Relaxed structures: Pm-3n Mo3Si(100) on Pm-3n V3Si(100)

1 cell of Mo3Si(100) on 1 of V3Si(100), with [010] along [010]; the film is strained by −4.3% and −4.3% in the plane and +1.9% along its normal. The learned potential PET-MAD placed the film on the substrate, for up to three pairs of terminations. DFT then relaxed up to 6 Å on each side of the interface, with the rest of the substrate held and the rest of the film rigid, and the same atoms of each slab alone.

The interface (15 Mo, 10 Si and 15 V atoms), relaxed in r2SCAN+rVV10:
40
Lattice="4.6735 0 0 0 4.6735 0 0 0 35.84" pbc="T T F"
V 4.671 2.335 6.598
Si 4.673 0.001 7.689
V 2.336 1.22 7.74
V 2.337 3.453 7.73
V 0.002 2.338 8.735
V 1.18 0.002 10.007
V 3.498 0.002 10.007
Si 2.338 2.34 10.035
V 0.002 2.337 11.172
Si 0.002 0.001 12.333
V 2.339 1.159 12.332
V 2.339 3.516 12.332
V 0.003 2.337 13.473
V 1.174 0 14.658
V 3.504 0 14.658
Si 2.339 2.337 14.67
V 0.002 2.337 15.838
Si 0.002 0 16.949
V 2.339 1.169 17.007
V 2.339 3.504 17.007
Mo 0.002 2.337 18.217
Mo 1.173 0 19.443
Mo 3.505 0 19.443
Si 2.339 2.337 19.383
Mo 0.002 2.336 20.719
Si 0.002 0 21.94
Mo 2.339 1.166 21.947
Mo 2.339 3.506 21.948
Mo 0.002 2.336 23.214
Mo 3.507 0 24.457
Si 2.338 2.336 24.456
Mo 1.172 4.673 24.456
Mo 0.001 2.337 25.72
Si 0.004 0 26.898
Mo 2.338 1.173 26.905
Mo 2.339 3.499 26.907
Mo 0.003 2.338 28.325
Mo 1.176 0.001 29.239
Mo 3.496 0.003 29.237
Si 2.338 2.337 29.371

The strained slab of Pm-3n Mo3Si(100) alone (15 Mo and 5 Si atoms), relaxed in r2SCAN+rVV10:
20
Lattice="4.6735 0 0 0 4.6735 0 0 0 24" pbc="T T F"
Mo 0 2.335 6.471
Si 2.337 2.335 7.444
Mo 1.169 4.672 7.605
Mo 3.505 4.671 7.605
Mo 0 2.335 8.834
Mo 2.337 1.165 10.065
Mo 2.337 3.505 10.066
Si 0 4.672 10.068
Mo 0 2.335 11.358
Si 2.337 2.334 12.585
Mo 1.17 4.671 12.585
Mo 3.505 4.672 12.585
Mo 0 2.335 13.849
Mo 2.336 1.171 15.034
Mo 2.338 3.498 15.035
Si 0.002 4.672 15.026
Mo 0.001 2.337 16.454
Mo 1.174 0 17.368
Mo 3.494 0.002 17.366
Si 2.337 2.336 17.5

The interface (15 Mo, 10 Si and 15 V atoms), relaxed in r2SCAN+rVV10:
40
Lattice="4.6735 0 0 0 4.6735 0 0 0 35.84" pbc="T T F"
Si 2.333 2.335 6.618
V 1.043 4.669 6.636
V 3.626 4.669 6.638
V 4.672 2.336 7.6
V 2.332 1.154 8.887
V 2.335 3.516 8.885
Si 4.671 4.672 8.916
V 0.001 2.336 10.012
V 1.168 0 11.19
V 3.505 0 11.19
Si 2.337 2.337 11.19
V 4.673 2.337 12.363
Si 0 0.001 13.529
V 2.337 1.161 13.514
V 2.337 3.514 13.512
V 0 2.338 14.699
Si 2.337 2.338 15.816
V 1.16 0.002 15.854
V 3.514 0.002 15.854
V 0 2.339 17.063
Si 0 0.002 18.168
Mo 2.337 1.174 18.245
Mo 2.337 3.503 18.245
Mo 0 2.339 19.482
Mo 1.17 0.002 20.74
Mo 3.503 0.002 20.742
Si 2.337 2.339 20.731
Mo 0 2.339 21.987
Si 0 0.003 23.248
Mo 2.337 1.169 23.248
Mo 2.336 3.507 23.248
Mo 4.672 2.339 24.476
Mo 1.168 0.002 25.723
Mo 3.504 0.004 25.725
Si 2.338 2.34 25.722
Mo 0 2.341 26.974
Mo 2.338 1.172 28.166
Mo 2.339 3.505 28.165
Si 0.003 0.001 28.326
Mo 4.67 2.34 29.34

The strained slab of Pm-3n Mo3Si(100) alone (15 Mo and 5 Si atoms), relaxed in r2SCAN+rVV10:
20
Lattice="4.6735 0 0 0 4.6735 0 0 0 25.6" pbc="T T F"
Si 4.672 0.004 7.233
Mo 2.337 1.173 7.356
Mo 2.333 3.507 7.353
Mo 4.672 2.341 8.272
Mo 1.168 0.004 9.729
Mo 3.503 0.003 9.729
Si 2.335 2.341 9.726
Mo 4.672 2.34 10.899
Si 4.673 0.004 12.213
Mo 2.336 1.171 12.212
Mo 2.335 3.509 12.212
Mo 4.671 2.341 13.44
Mo 1.167 0.004 14.688
Mo 3.503 0.005 14.689
Si 2.337 2.341 14.686
Mo 4.672 2.342 15.939
Mo 2.337 1.174 17.131
Mo 2.338 3.506 17.13
Si 0.002 0.003 17.291
Mo 4.669 2.342 18.305
